Relaxed crystal structures

CoMnTe2 (Pccm), relaxed in r2SCAN+rVV10:
{"group": "Pccm", "cell": {"a": 5.76, "b": 6.173, "c": 5.974}, "sites": [["Mn", "2e", 0, 0, 0.25], ["Co", "2f", 0.5, 0, 0.25], ["Te", "4q", 0.2656, 0.2658, 0]]}

FeTe (C2/m), relaxed in r2SCAN+rVV10:
{"group": "C2/m", "cell": {"a": 6.87, "b": 4.066, "c": 7.338, "beta": 87.94}, "sites": [["Fe", "4i", 0.3378, 0, 0.0962], ["Te", "4i", 0.3281, 0, 0.7357]]}

Mn3Pt2Te6I2 (P-3m1), relaxed in r2SCAN+rVV10:
{"group": "P-3m1", "cell": {"a": 4.089, "c": 26.022}, "sites": [["Mn", "1a", 0, 0, 0], ["I", "2d", "1/3", "2/3", 0.0642], ["Te", "2d", "2/3", "1/3", 0.1942], ["Pt", "2c", 0, 0, 0.2456], ["Te", "2d", "1/3", "2/3", 0.2971], ["Te", "2d", "2/3", "1/3", 0.4245], ["Mn", "2d", "1/3", "2/3", 0.4718]]}

Mn2PtTe3I2 (P-3m1), relaxed in r2SCAN+rVV10:
{"group": "P-3m1", "cell": {"a": 4.093, "c": 32.844}, "sites": [["Mn", "2c", 0, 0, 0.1042], ["I", "2d", "2/3", "1/3", 0.0534], ["I", "2d", "1/3", "2/3", 0.155], ["Te", "2d", "2/3", "1/3", 0.2579], ["Pt", "2c", 0, 0, 0.2986], ["Te", "2d", "1/3", "2/3", 0.3394], ["Te", "2d", "2/3", "1/3", 0.4402], ["Mn", "2d", "1/3", "2/3", 0.4776]]}

MnPtTe3 (P-3m1), relaxed in r2SCAN+rVV10:
{"group": "P-3m1", "cell": {"a": 4.108, "c": 18.32}, "sites": [["Te", "2d", "2/3", "1/3", 0.0687], ["Pt", "2c", 0, 0, 0.1404], ["Te", "2d", "1/3", "2/3", 0.2138], ["Te", "2d", "2/3", "1/3", 0.393], ["Mn", "2d", "1/3", "2/3", 0.4595]]}

Mn2PtTe3I2 (P63/mmc), relaxed in r2SCAN+rVV10:
{"group": "P6_3/mmc", "cell": {"a": 4.04, "c": 32.529}, "sites": [["Pt", "2a", 0, 0, 0], ["Te", "4f", "1/3", "2/3", 0.0419], ["I", "4f", "2/3", "1/3", 0.1465], ["Mn", "4e", 0, 0, 0.1982], ["Te", "2c", "1/3", "2/3", 0.25]]}

Mn2PtTe3I2 (P-3m1), relaxed in r2SCAN+rVV10:
{"group": "P-3m1", "cell": {"a": 4.057, "c": 31.678}, "sites": [["Te", "2d", "2/3", "1/3", 0.0404], ["Pt", "2c", 0, 0, 0.0825], ["Te", "2d", "1/3", "2/3", 0.1258], ["I", "2d", "2/3", "1/3", 0.233], ["Mn", "2c", 0, 0, 0.2858], ["Te", "2d", "1/3", "2/3", 0.3389], ["Mn", "2c", 0, 0, 0.3919], ["I", "2d", "2/3", "1/3", 0.4447]]}
